Relaxed crystal structures

CaMn4O8 (P21/c), relaxed in r2SCAN+U:
{"group": "P2_1/c", "cell": {"a": 5.639, "b": 11.422, "c": 8.832, "beta": 89.89}, "sites": [["Ca", "4e", 0.1331, 0.6698, 0.7479], ["Mn", "4e", 0.1271, 0.095, 0.4219], ["Mn", "4e", 0.6222, 0.0924, 0.418], ["Mn", "4e", 0.1285, 0.5935, 0.4182], ["Mn", "4e", 0.6241, 0.628, 0.4355], ["O", "4e", 0.1212, 0.1477, 0.2157], ["O", "4e", 0.6267, 0.1492, 0.2159], ["O", "4e", 0.1189, 0.4806, 0.1187], ["O", "4e", 0.63, 0.4813, 0.1159], ["O", "4e", 0.1286, 0.8078, 0.5263], ["O", "4e", 0.6223, 0.8092, 0.5241], ["O", "4e", 0.1166, 0.4088, 0.4324], ["O", "4e", 0.6298, 0.4134, 0.4356]]}

CaMn4O8 (P21/c), relaxed in HSE06:
{"group": "P2_1/c", "cell": {"a": 5.596, "b": 11.513, "c": 8.81, "beta": 89.96}, "sites": [["Ca", "4e", 0.1338, 0.6707, 0.7463], ["Mn", "4e", 0.1271, 0.0937, 0.4224], ["Mn", "4e", 0.6218, 0.0916, 0.4191], ["Mn", "4e", 0.1292, 0.5919, 0.4171], ["Mn", "4e", 0.6245, 0.6281, 0.4342], ["O", "4e", 0.121, 0.1447, 0.2171], ["O", "4e", 0.6262, 0.1465, 0.2173], ["O", "4e", 0.1196, 0.4814, 0.1174], ["O", "4e", 0.6299, 0.4814, 0.1149], ["O", "4e", 0.1284, 0.8109, 0.5259], ["O", "4e", 0.6228, 0.8123, 0.5242], ["O", "4e", 0.1163, 0.4083, 0.4346], ["O", "4e", 0.6291, 0.4109, 0.438]]}

BaMnP2O7 (P21/c), relaxed in r2SCAN+U:
{"group": "P2_1/n", "cell": {"a": 5.578, "b": 8.593, "c": 12.928, "beta": 89.56}, "sites": [["Ba", "4e", 0.2796, 0.3584, 0.2799], ["Mn", "4e", 0.8187, 0.1584, 0.1082], ["P", "4e", 0.7515, 0.5501, 0.1623], ["P", "4e", 0.3131, 0.1929, 0.9816], ["O", "4e", 0.6952, 0.3791, 0.1479], ["O", "4e", 0.6856, 0.4076, 0.4014], ["O", "4e", 0.9412, 0.1256, 0.2689], ["O", "4e", 0.7654, 0.1277, 0.4506], ["O", "4e", 0.5006, 0.0817, 0.2961], ["O", "4e", 0.083, 0.3325, 0.4795], ["O", "4e", 0.1996, 0.1786, 0.0889]]}
